Relaxed surfaces of BeZnS2 (I-42d)

Miller indices refer to the conventional cell with roughly a = 5.1 Å, c = 10.1 Å. A slab's termination, or an adsorbate's site, needn't be the most stable one. Unless it was free, the lattice is the bulk crystal's, which may come from another functional.

A (110) slab (6 Be, 12 S and 6 Zn atoms), relaxed in r2SCAN+rVV10:
24
Lattice="6.2186 0 0 -1.9765 5.8962 0 0 0 23.2666" pbc="T T F"
S -0.995 5.034 6.851
S 3.199 2.35 7.101
Zn 2.886 0.152 7.469
Be 5.028 3.137 7.493
S 0.149 2.264 8.772
Be 2.177 2.915 8.84
Zn -1.916 5.838 8.815
S 2.156 5.018 9.069
S 3.113 2.07 10.587
Zn -0.942 2.899 10.746
S -0.834 5.22 10.811
Be 1.189 5.853 10.765
Zn 2.167 2.899 12.52
S 2.275 5.22 12.455
Be -1.92 5.853 12.502
S 0.004 2.07 12.679
S -0.953 5.018 14.198
Be -0.933 2.915 14.426
S 3.258 2.264 14.495
Zn 1.193 5.838 14.451
Zn 5.995 0.152 15.797
Be 1.919 3.137 15.774
S 0.09 2.35 16.165
S 2.115 5.034 16.415

A (102) slab (12 Be, 24 S and 12 Zn atoms), relaxed in r2SCAN+rVV10:
48
Lattice="5.1362 0 0 0 14.403 0 0 0 23.1854" pbc="T T F"
S 1.355 3.817 6.851
S 1.102 0.019 6.985
S 1.476 7.234 6.968
S 1.226 10.64 7.109
Zn 2.291 1.864 7.448
Be 2.31 5.475 7.495
Be 2.305 8.99 7.535
Zn 2.285 12.581 7.487
Zn 0.096 3.617 8.785
Zn 0.069 7.215 8.796
S 3.89 9.115 8.81
Be 0.047 10.788 8.83
Be 0.081 14.396 8.808
S 3.762 5.409 8.927
S 4.083 12.597 8.879
S 3.947 1.688 9
S 1.352 0.091 10.547
Be 2.646 1.77 10.701
S 1.52 3.569 10.659
Be 2.63 5.374 10.73
S 1.161 10.774 10.679
Zn 2.645 12.565 10.724
S 1.327 7.042 10.781
Zn 2.616 8.967 10.757
Zn 0.048 3.542 12.429
S 3.896 5.467 12.405
S 3.729 1.735 12.506
Be 0.062 7.135 12.456
S 4.089 8.94 12.526
Be 0.078 10.739 12.484
Zn 0.076 14.347 12.462
S 3.92 12.418 12.639
S 1.379 10.821 14.186
S 1.194 7.1 14.258
S 1.515 14.315 14.307
Be 2.616 1.721 14.356
S 1.322 3.394 14.375
Zn 2.637 5.294 14.39
Zn 2.664 8.892 14.401
Be 2.649 12.516 14.377
Be 4.873 3.519 15.65
Be 4.878 7.034 15.691
Zn 4.859 10.644 15.738
Zn 4.853 14.331 15.699
S 3.794 1.869 16.076
S 4.044 5.275 16.217
S 3.67 12.49 16.201
S 3.923 8.692 16.334
